Relaxed structures from a DFT study of interstitial O in a stack of orthorhombic Hf0.5Zr0.5O2 between TiN(111) electrodes with 5.6 more O per nm²

They can include metastable forms and reference structures, such as a clean host or a free molecule. Learned potentials proposed many of the starting structures, and made any amorphous part.

A periodic cell (Hf36N60O163Ti80Zr36), relaxed in r2SCAN:
375
Lattice="15.1531 0 0 0 10.5307 0 -0.4786 1.3889 25.1728" pbc="T T T"
Ti 1.709 2.485 0.05
Ti 7.7 2.524 0.014
Ti 10.678 2.462 0.004
Ti 4.651 2.584 0.014
Ti 12.234 5.214 0.02
Ti 10.752 7.75 0.002
Ti 4.581 7.851 0.011
Ti 9.168 10.363 0.027
Ti 3.192 5.123 0.08
Ti 1.643 7.759 0.068
Ti 3.158 10.379 0.065
N 12.248 3.438 1.021
N 10.705 0.738 1.114
N 4.668 0.803 1.133
N 7.68 0.78 1.126
N 13.766 0.826 1.074
N 0.171 3.42 1.102
N 6.186 3.441 1.111
N 7.711 6.046 1.063
N 10.748 5.995 1.148
N 13.766 6.062 1.071
N 9.193 8.605 1.079
N 0.121 8.704 1.11
N 6.175 8.693 1.082
N 12.258 8.693 1.089
N 1.648 0.768 1.16
N 3.174 3.4 1.183
N 9.194 3.365 1.154
N 1.646 6.021 1.152
N 4.657 6.07 1.155
N 3.133 8.667 1.19
Ti 9.212 1.632 2.309
Ti 0.11 1.667 2.301
Ti 3.156 1.659 2.321
Ti 6.188 1.663 2.316
Ti 12.264 1.672 2.27
Ti 1.653 4.289 2.316
Ti 4.686 4.284 2.344
Ti 7.686 4.302 2.305
Ti 10.717 4.261 2.287
Ti 13.778 4.307 2.253
Ti 0.095 6.918 2.302
Ti 3.168 6.936 2.347
Ti 6.173 6.914 2.304
Ti 9.207 6.918 2.283
Ti 12.274 6.934 2.296
Ti 7.688 9.543 2.298
Ti 10.716 9.544 2.285
Ti 1.643 9.563 2.318
Ti 4.672 9.56 2.333
Ti 13.767 9.586 2.283
N 10.735 2.528 3.537
N 13.763 2.551 3.521
N 0.121 5.175 3.541
N 9.208 5.152 3.547
N 12.258 5.172 3.522
N 10.734 7.793 3.533
N 13.765 7.815 3.534
N 12.249 10.446 3.517
N 0.118 10.451 3.548
N 1.636 2.543 3.554
N 4.68 2.529 3.573
N 7.702 2.522 3.564
N 3.163 5.171 3.571
N 6.188 5.155 3.57
N 1.627 7.805 3.554
N 4.679 7.8 3.575
N 7.703 7.781 3.555
N 3.161 10.438 3.571
N 6.186 10.418 3.563
N 9.202 10.41 3.551
Ti 7.684 0.744 4.81
Ti 1.63 0.8 4.794
Ti 4.682 0.778 4.814
Ti 10.731 0.778 4.78
Ti 13.765 0.785 4.782
Ti 0.114 3.423 4.784
Ti 3.159 3.416 4.816
Ti 6.205 3.374 4.829
Ti 9.219 3.407 4.799
Ti 12.264 3.429 4.764
Ti 4.685 6.043 4.811
Ti 7.687 6.018 4.814
Ti 10.726 6.041 4.777
Ti 13.773 6.048 4.796
Ti 1.631 6.063 4.796
Ti 6.202 8.639 4.822
Ti 0.116 8.686 4.787
Ti 3.154 8.682 4.816
Ti 9.217 8.67 4.791
Ti 12.261 8.694 4.764
N 10.734 4.317 5.937
N 10.735 9.583 5.932
N 6.184 1.611 6.028
N 9.23 1.639 5.973
N 0.13 1.67 5.985
N 3.158 1.685 5.96
N 12.252 1.686 5.95
N 7.712 4.237 6.036
N 1.633 4.311 5.962
N 4.666 4.272 5.998
N 13.754 4.307 5.981
N 0.133 6.936 5.986
N 6.183 6.875 6.027
N 9.234 6.906 5.974
N 12.254 6.947 5.954
N 3.159 6.952 5.965
N 4.666 9.538 5.995
N 7.712 9.5 6.034
N 1.637 9.58 5.967
N 13.755 9.575 5.974
Ti 10.757 2.591 7.034
Ti 12.193 5.191 7.036
Ti 10.762 7.86 7.033
Ti 12.2 10.462 7.032
Ti 7.715 2.435 7.108
Ti 4.651 2.531 7.104
Ti 1.683 2.568 7.058
Ti 13.762 2.56 7.064
Ti 6.179 5.098 7.104
Ti 0.139 5.182 7.071
Ti 3.132 5.22 7.058
Ti 9.241 5.174 7.086
Ti 7.717 7.699 7.106
Ti 1.677 7.83 7.062
Ti 4.657 7.801 7.1
Ti 13.766 7.83 7.063
Ti 0.136 10.448 7.07
Ti 6.181 10.362 7.106
Ti 9.246 10.437 7.083
Ti 3.138 10.489 7.059
O 1.619 0.843 8.344
O 10.738 0.854 8.269
O 3.158 3.489 8.292
O 12.281 3.481 8.338
O 1.622 6.105 8.35
O 10.734 6.14 8.279
O 3.16 8.754 8.291
O 12.29 8.758 8.313
O 4.557 0.633 8.531
O 7.556 0.624 8.511
O 13.958 0.803 8.526
O 6.338 3.234 8.514
O 9.344 3.263 8.51
O -0.04 3.425 8.525
O 4.552 5.901 8.521
O 7.552 5.875 8.497
O 13.972 6.067 8.539
O 6.344 8.515 8.516
O 9.346 8.524 8.498
O -0.046 8.696 8.539
Hf 0.464 1.776 9.797
Hf 13.459 4.411 9.785
Hf 0.459 7.035 9.805
Hf 13.461 9.67 9.777
Hf 5.862 1.56 9.891
Hf 8.04 4.192 9.87
Hf 5.845 6.823 9.887
Hf 8.028 9.462 9.852
Hf 10.621 1.948 10
Hf 3.29 4.582 10.029
Hf 10.59 7.196 10.025
Hf 3.299 9.845 10.028
O 12.081 5.786 10.605
O 12.09 11.08 10.622
O 1.833 3.179 10.655
O 9.249 5.742 10.716
O 1.836 8.444 10.654
O 9.304 11.069 10.747
O 4.598 3.135 10.777
O 4.613 8.41 10.787
O 12.023 8.528 10.825
O 1.907 0.637 10.878
O 7.224 2.582 10.925
O 12.024 3.256 10.863
O 6.634 5.183 10.873
O 1.896 5.899 10.884
O 7.247 7.811 10.893
O 6.683 10.47 10.917
O 14.512 3.181 11.138
O 14.505 8.439 11.15
O 14.569 11.067 11.135
O 9.488 3.301 11.245
O 14.559 5.813 11.163
O 9.447 8.64 11.182
O 4.437 0.674 11.258
O 4.423 5.944 11.258
Zr 3.069 2.12 12.098
Zr 10.865 4.697 12.088
Zr 3.071 7.387 12.101
Zr 10.86 10.017 12.058
Zr 13.046 1.914 12.156
Zr 0.896 4.557 12.194
O 10.68 6.816 12.25
Zr 13.039 7.206 12.17
Zr 0.901 9.825 12.183
Zr 8.456 1.699 12.41
Zr 5.467 4.337 12.417
Zr 8.466 7.016 12.406
Zr 5.447 9.631 12.442
O 6.885 3.132 13.446
O 11.832 3.206 13.41
O 12.399 5.641 13.385
O 7.073 5.771 13.386
O 2.125 5.857 13.449
O 6.906 8.398 13.38
O 11.906 8.545 13.424
O 7.016 11.035 13.422
O 12.293 10.987 13.427
O 1.658 3.072 13.457
O 1.651 8.343 13.457
O 2.108 11.117 13.456
O 9.603 10.557 13.644
O 4.326 2.678 13.683
O 9.65 5.219 13.737
O 4.335 7.952 13.685
O 14.204 2.445 13.885
O -0.191 5.067 13.942
O 14.205 7.702 13.882
O -0.239 10.362 13.89
O 9.232 2.584 14.07
O 4.704 5.249 14.08
O 9.214 7.873 14.104
O 4.682 10.523 14.112
Hf 10.92 1.607 14.632
Hf 10.941 6.873 14.577
Hf 0.719 1.57 14.727
Hf 5.829 1.65 14.73
Hf 3.028 4.246 14.678
Hf 13.261 4.187 14.684
Hf 8.113 4.254 14.714
Hf 0.723 6.835 14.722
Hf 5.846 6.894 14.695
Hf 3.01 9.511 14.689
Hf 8.094 9.546 14.692
Hf 13.253 9.493 14.703
O 11.873 2.958 15.915
O 7.137 5.642 15.934
O 12.204 5.603 15.864
O 11.86 8.223 15.909
O 6.794 8.292 15.921
O 7.138 10.922 15.95
O 12.196 10.857 15.941
O 1.761 2.95 15.979
O 6.799 3.011 15.997
O 2.101 5.587 15.987
O 1.764 8.21 15.979
O 2.081 10.85 15.999
O 9.837 6.344 16.305
O 9.827 1.085 16.357
O 4.134 3.716 16.399
O 4.122 8.983 16.402
O 14.267 8.959 16.436
O 9.151 9.051 16.433
O -0.3 1.039 16.459
O 4.779 1.145 16.494
O 9.161 3.75 16.457
O 14.245 3.688 16.461
O -0.282 6.312 16.462
O 4.802 6.406 16.475
Zr 13.207 1.936 17.245
Zr 8.215 1.968 17.248
Zr 10.843 4.607 17.178
Zr 8.218 7.227 17.179
Zr 13.218 7.224 17.209
Zr 5.758 9.876 17.227
Zr 10.813 9.852 17.234
Zr 3.128 1.971 17.31
Zr 0.733 4.576 17.286
Zr 5.771 4.594 17.261
Zr 3.145 7.226 17.285
Zr 0.726 9.845 17.322
O 12.189 5.891 18.434
O 11.856 3.247 18.474
O 7.163 5.908 18.481
O 6.815 8.527 18.465
O 11.884 8.527 18.482
O 7.137 11.167 18.491
O 1.784 3.292 18.595
O 6.832 3.289 18.578
O 2.096 5.913 18.585
O 1.806 8.557 18.595
O 2.083 11.194 18.605
O 12.196 11.155 18.557
O 9.25 7.845 18.845
O 14.29 2.558 18.942
O 9.801 5.21 18.878
O 14.295 7.868 18.923
O 9.787 10.498 18.925
O 4.169 2.598 19.038
O 9.22 2.563 18.973
O -0.301 5.222 18.989
O 4.723 5.209 18.967
O 4.183 7.869 19.004
O -0.296 10.48 19.036
O 4.743 10.492 18.973
Hf 13.184 4.286 19.714
Hf 5.852 6.929 19.729
Hf 10.863 6.933 19.747
Hf 8.155 9.548 19.715
Hf 5.842 1.674 19.787
Hf 10.841 1.669 19.803
Hf 8.223 4.333 19.805
Hf 0.732 6.961 19.786
Hf 13.19 9.547 19.782
Hf 0.729 1.701 19.852
Hf 3.114 4.317 19.873
Hf 3.174 9.573 19.855
O 12.225 5.623 20.943
O 11.877 2.986 21.05
O 11.893 8.23 21.038
O 6.803 8.266 21.008
O 7.202 10.889 21.021
O 7.145 5.624 21.056
O 1.744 2.999 21.189
O 6.786 3.027 21.182
O 2.129 5.659 21.212
O 1.737 8.272 21.186
O 2.164 10.895 21.203
O 12.219 10.9 21.172
O 9.738 6.24 21.302
O 9.321 8.852 21.259
O 9.263 3.614 21.423
O 14.247 3.63 21.36
O -0.303 6.345 21.42
O 4.783 6.294 21.398
O 14.239 8.951 21.411
O 4.836 11.548 21.447
O 9.785 11.513 21.439
O 4.178 8.896 21.54
O -0.281 11.541 21.542
O 4.168 3.657 21.551
Zr 8.204 1.931 22.231
Zr 10.81 9.756 22.242
Zr 3.247 1.916 22.282
Zr 10.856 4.693 22.266
Zr 3.235 7.194 22.319
Zr 8.241 7.28 22.318
Zr 0.651 9.796 22.28
Zr 13.288 2.048 22.352
Zr 0.507 4.699 22.364
Zr 5.75 4.712 22.367
Zr 5.875 9.824 22.413
Zr 13.282 7.242 22.467
O 11.78 6.226 23.327
O 7.572 9.017 23.256
O 14.073 5.472 23.623
O 12.025 8.785 23.677
O 7.031 11.364 23.718
O 11.85 3.147 23.756
O 9.657 5.184 23.85
O 7.062 5.851 23.763
O 9.556 7.81 23.819
O -0.284 8.359 23.843
O -0.3 3.002 23.853
O 5.678 3.254 23.923
O 4.194 5.715 23.864
O 5.37 8.336 23.95
O 4.135 11.011 23.893
O 13.328 11.163 23.916
O 8.684 2.852 24.012
O 2.707 2.967 23.991
O 1.407 5.649 23.983
O 2.614 8.279 23.983
O 10.225 10.835 23.97
O 1.176 10.882 23.978
Ti 13.376 3.969 25.087
Ti -0.313 6.568 25.13
Ti 5.65 6.615 25.148
Ti 13.321 9.226 25.123
Ti 5.673 11.898 25.134
Ti 8.771 6.46 25.163
Ti 7.141 9.155 25.151
Ti 11.755 11.841 25.158
Ti -0.314 11.876 25.165

A periodic cell (Hf36N60O163Ti80Zr36), relaxed in r2SCAN:
375
Lattice="15.1531 0 0 0 10.5307 0 -0.4786 1.3889 25.1728" pbc="T T T"
Ti 4.759 2.427 0.029
Ti 10.714 2.435 0.04
Ti 1.755 2.474 0.03
Ti 7.725 2.467 0.033
Ti 9.22 5.043 0.05
Ti 3.354 5.069 0.024
Ti 12.242 5.146 0.047
Ti 7.811 7.693 -0.002
Ti 1.641 7.758 0.017
Ti 10.793 7.752 0.042
Ti 3.191 10.312 0.041
Ti 12.267 10.451 0.003
Ti 4.691 7.784 0.063
Ti 9.225 10.34 0.059
N 13.779 6.037 1.049
N 1.696 0.737 1.137
N 4.718 0.7 1.141
N 13.801 0.809 1.086
N 0.217 3.4 1.088
N 3.242 3.363 1.141
N 6.228 3.403 1.112
N 12.273 3.407 1.058
N 1.722 5.987 1.075
N 7.714 5.98 1.095
N 10.765 5.965 1.128
N 3.195 8.599 1.136
N 6.23 8.62 1.075
N 0.151 8.684 1.089
N 12.279 8.692 1.133
N 7.733 0.722 1.153
N 10.739 0.723 1.154
N 9.225 3.318 1.185
N 9.261 8.597 1.154
N 4.726 6.01 1.261
Ti 3.202 1.606 2.308
Ti 6.232 1.583 2.336
Ti 9.235 1.601 2.341
Ti 0.157 1.651 2.291
Ti 12.298 1.653 2.285
Ti 10.742 4.238 2.315
Ti 1.684 4.268 2.298
Ti 7.719 4.254 2.322
Ti 13.827 4.272 2.259
Ti 0.124 6.893 2.276
Ti 3.189 6.885 2.309
Ti 6.252 6.867 2.315
Ti 9.271 6.88 2.332
Ti 12.298 6.9 2.308
Ti 1.685 9.519 2.301
Ti 4.719 9.523 2.34
Ti 7.727 9.493 2.317
Ti 10.773 9.525 2.312
Ti 13.8 9.563 2.29
Ti 4.728 4.22 2.355
N 1.68 2.514 3.536
N 13.804 2.527 3.522
N 12.29 5.145 3.528
N 0.16 5.15 3.528
N 1.666 7.771 3.533
N 13.801 7.791 3.528
N 0.162 10.423 3.533
N 12.287 10.425 3.539
N 4.716 2.481 3.575
N 7.73 2.481 3.584
N 10.765 2.501 3.558
N 3.196 5.131 3.559
N 6.224 5.11 3.582
N 9.24 5.115 3.574
N 7.738 7.741 3.576
N 4.715 7.755 3.576
N 10.773 7.765 3.557
N 3.195 10.393 3.561
N 6.225 10.366 3.582
N 9.237 10.377 3.576
Ti 4.709 0.744 4.812
Ti 7.718 0.713 4.832
Ti 1.663 0.768 4.777
Ti 10.768 0.753 4.805
Ti 13.799 0.764 4.779
Ti 6.236 3.338 4.843
Ti 0.154 3.393 4.778
Ti 3.189 3.379 4.81
Ti 9.247 3.376 4.817
Ti 12.296 3.406 4.772
Ti 1.658 6.034 4.781
Ti 4.712 6.012 4.807
Ti 7.723 5.981 4.834
Ti 10.763 6.013 4.8
Ti 13.806 6.029 4.783
Ti 3.19 8.646 4.812
Ti 6.233 8.607 4.839
Ti 9.242 8.637 4.807
Ti 0.153 8.655 4.778
Ti 12.292 8.664 4.776
N 0.164 1.645 5.976
N 6.208 1.576 6.043
N 9.26 1.608 5.991
N 3.186 1.652 5.955
N 12.287 1.666 5.95
N 4.69 4.241 5.995
N 1.663 4.285 5.955
N 10.766 4.288 5.954
N 13.789 4.281 5.979
N 6.208 6.841 6.04
N 0.165 6.909 5.977
N 3.186 6.918 5.958
N 9.266 6.877 5.993
N 12.29 6.921 5.952
N 4.691 9.508 5.99
N 13.791 9.546 5.972
N 1.664 9.55 5.96
N 10.768 9.554 5.951
N 7.742 4.206 6.05
N 7.745 9.469 6.053
Ti 10.791 2.559 7.047
Ti 3.158 5.188 7.048
Ti 12.232 5.179 7.046
Ti 10.801 7.829 7.047
Ti 12.245 10.45 7.043
Ti 7.743 2.407 7.12
Ti 1.714 2.539 7.05
Ti 4.672 2.504 7.104
Ti 13.791 2.526 7.064
Ti 6.203 5.06 7.112
Ti 9.272 5.149 7.101
Ti 0.164 5.159 7.066
Ti 7.744 7.664 7.12
Ti 1.706 7.799 7.051
Ti 4.677 7.773 7.099
Ti 13.795 7.797 7.063
Ti 6.202 10.322 7.113
Ti 0.163 10.427 7.064
Ti 9.281 10.411 7.096
Ti 3.161 10.456 7.05
O 1.64 0.816 8.345
O 10.766 0.831 8.285
O 3.178 3.463 8.289
O 12.308 3.456 8.337
O 10.763 6.117 8.296
O 3.18 8.728 8.287
O 12.317 8.731 8.312
O 1.641 6.078 8.351
O 4.572 0.608 8.528
O 7.576 0.604 8.515
O 13.966 0.788 8.516
O 6.351 3.218 8.516
O 9.364 3.238 8.532
O -0.021 3.415 8.515
O 4.566 5.878 8.518
O 7.573 5.856 8.502
O 13.978 6.051 8.529
O 6.362 8.499 8.52
O 9.369 8.495 8.523
O -0.03 8.686 8.529
Hf 0.465 1.771 9.782
Hf 13.45 4.411 9.787
Hf 0.458 7.03 9.79
Hf 13.451 9.668 9.777
Hf 5.859 1.556 9.892
Hf 8.04 4.184 9.877
Hf 5.842 6.818 9.888
Hf 8.025 9.454 9.857
Hf 10.611 1.945 10.006
Hf 3.282 4.585 10.012
Hf 10.577 7.194 10.029
Hf 3.293 9.848 10.01
O 1.827 3.182 10.643
O 12.077 5.788 10.62
O 1.828 8.449 10.636
O 12.085 11.079 10.633
O 9.242 5.74 10.726
O 4.593 3.135 10.771
O 4.607 8.411 10.778
O 12.004 8.533 10.828
O 9.296 11.069 10.76
O 1.901 0.639 10.868
O 7.22 2.573 10.93
O 12.008 3.262 10.865
O 6.627 5.173 10.871
O 1.889 5.901 10.875
O 7.238 7.804 10.904
O 6.676 10.463 10.916
O 14.503 3.18 11.126
O 14.494 8.437 11.138
O 14.561 11.074 11.128
O 4.428 0.676 11.249
O 14.551 5.82 11.158
O 4.413 5.945 11.247
O 9.432 8.644 11.201
O 9.477 3.303 11.263
Zr 3.06 2.124 12.083
Zr 10.85 4.703 12.098
Zr 3.06 7.393 12.083
Zr 10.845 10.024 12.068
Zr 13.032 1.92 12.154
Zr 0.879 4.561 12.177
Zr 13.021 7.211 12.169
Zr 0.883 9.83 12.161
O 10.663 6.821 12.259
Zr 8.446 1.705 12.422
Zr 5.45 4.34 12.41
Zr 8.458 7.027 12.419
Zr 5.435 9.633 12.436
O 1.64 3.075 13.435
O 6.868 3.14 13.443
O 11.808 3.212 13.413
O 12.38 5.655 13.396
O 7.062 5.777 13.391
O 2.104 5.862 13.428
O 1.627 8.341 13.415
O 6.893 8.408 13.389
O 11.882 8.553 13.427
O 7.007 11.038 13.429
O 12.275 11.001 13.433
O 2.086 11.123 13.431
O 4.307 2.688 13.677
O 4.318 7.961 13.676
O 9.591 10.566 13.666
O 9.639 5.231 13.762
O 14.179 2.463 13.876
O -0.215 5.07 13.928
O 14.179 7.719 13.873
O -0.259 10.368 13.879
O 9.207 2.595 14.091
O 4.688 5.262 14.068
O 9.197 7.889 14.123
O 4.665 10.539 14.095
Hf 10.896 1.619 14.641
Hf 3.006 4.261 14.65
Hf 10.917 6.888 14.59
Hf 2.987 9.525 14.65
Hf 0.697 1.584 14.699
Hf 5.811 1.66 14.723
Hf 13.232 4.2 14.683
Hf 8.084 4.27 14.719
Hf 0.696 6.844 14.692
Hf 5.832 6.909 14.69
Hf 13.226 9.509 14.697
Hf 8.074 9.557 14.711
O 11.836 2.98 15.92
O 12.166 5.617 15.873
O 7.119 5.666 15.948
O 1.737 8.233 15.909
O 11.827 8.245 15.915
O 6.774 8.304 15.928
O 12.162 10.872 15.943
O 1.723 2.976 15.953
O 6.766 3.034 15.993
O 2.071 5.609 15.953
O 2.052 10.875 15.964
O 7.113 10.942 15.962
O 9.8 1.111 16.391
O 14.812 1.071 16.429
O 4.097 3.741 16.383
O -0.314 6.339 16.444
O 9.808 6.385 16.35
O 4.092 9.006 16.376
O 14.225 8.971 16.43
O 4.748 1.169 16.477
O 14.205 3.706 16.459
O 9.123 3.778 16.478
O 4.775 6.425 16.454
O 9.116 9.071 16.478
Zr 13.17 1.957 17.239
Zr 5.727 4.626 17.249
Zr 10.798 4.642 17.196
Zr 3.096 7.247 17.227
Zr 13.177 7.236 17.21
Zr 8.174 7.255 17.226
Zr 5.719 9.895 17.224
Zr 3.092 1.998 17.279
Zr 8.181 2 17.258
Zr 0.702 4.593 17.253
Zr 0.685 9.876 17.264
Zr 10.787 9.878 17.254
O 12.139 5.909 18.441
O 11.797 3.265 18.482
O 2.054 5.921 18.527
O 7.101 5.938 18.512
O 11.827 8.535 18.497
O 1.755 8.559 18.462
O 6.773 8.567 18.462
O 7.12 11.196 18.515
O 1.727 3.303 18.571
O 6.781 3.319 18.567
O 2.043 11.2 18.566
O 12.159 11.175 18.551
O 14.221 2.576 18.948
O 9.745 5.249 18.922
O 14.225 7.889 18.925
O 4.12 2.634 18.996
O 9.163 2.598 19.007
O -0.36 5.229 18.953
O 4.668 5.24 18.952
O 4.124 7.899 18.961
O 9.176 7.885 18.951
O -0.339 10.495 18.998
O 4.711 10.533 18.955
O 9.774 10.506 18.988
Hf 13.128 4.312 19.716
Hf 0.681 6.958 19.718
Hf 8.1 9.586 19.733
Hf 0.664 1.702 19.829
Hf 5.788 1.73 19.757
Hf 10.812 1.709 19.801
Hf 3.053 4.354 19.84
Hf 8.149 4.364 19.828
Hf 5.753 6.946 19.752
Hf 10.818 6.947 19.776
Hf 3.084 9.604 19.75
Hf 13.154 9.577 19.784
O 12.135 5.65 20.935
O 1.701 8.335 20.945
O 6.77 8.316 20.967
O 11.823 3.023 21.066
O 2.028 5.686 21.135
O 7.07 5.677 21.089
O 11.808 8.297 21.058
O 2.108 10.925 21.148
O 7.099 10.932 21.056
O 1.674 3.038 21.164
O 6.761 3.05 21.151
O 12.166 10.952 21.159
O 14.184 3.695 21.366
O 4.698 6.318 21.42
O -0.366 6.403 21.388
O 9.662 6.355 21.402
O 14.198 9.004 21.421
O 4.746 11.652 21.42
O 4.105 3.675 21.502
O 9.192 3.708 21.477
O 4.141 8.981 21.458
O 9.125 8.989 21.476
O -0.333 11.598 21.51
O 9.729 11.604 21.465
Zr 3.128 1.978 22.217
Zr 3.09 7.321 22.246
Zr 10.771 9.842 22.249
Zr 8.159 1.984 22.262
Zr 13.276 2.072 22.345
Zr 10.813 4.747 22.294
Zr 0.457 4.761 22.349
Zr 8.042 7.318 22.306
Zr 0.696 9.758 22.277
Zr 5.725 9.959 22.337
Zr 5.67 4.694 22.408
Zr 13.269 7.314 22.471
O 11.765 6.31 23.322
O 6.494 8.452 23.483
O 1.958 8.592 23.45
O 14.065 5.511 23.631
O 11.857 8.803 23.727
O -0.296 3.016 23.842
O 11.845 3.171 23.782
O 7.097 5.728 23.811
O 7.229 11.099 23.769
O 5.797 3.071 23.899
O 4.322 5.298 23.888
O 1.476 5.654 23.927
O 14.622 8.313 23.873
O 4.308 10.819 23.874
O 13.314 11.158 23.907
O 8.721 2.846 24.031
O 2.761 2.893 23.997
O 9.743 5.268 23.954
O 4.151 7.658 23.983
O 8.963 8.115 24.006
O 10.249 10.867 24.01
O 1.16 10.979 23.957
Ti 13.401 3.955 25.099
Ti -0.273 6.557 25.138
Ti 5.599 6.578 25.075
Ti 13.268 9.258 25.132
Ti 5.764 11.819 25.147
Ti -0.285 11.883 25.145
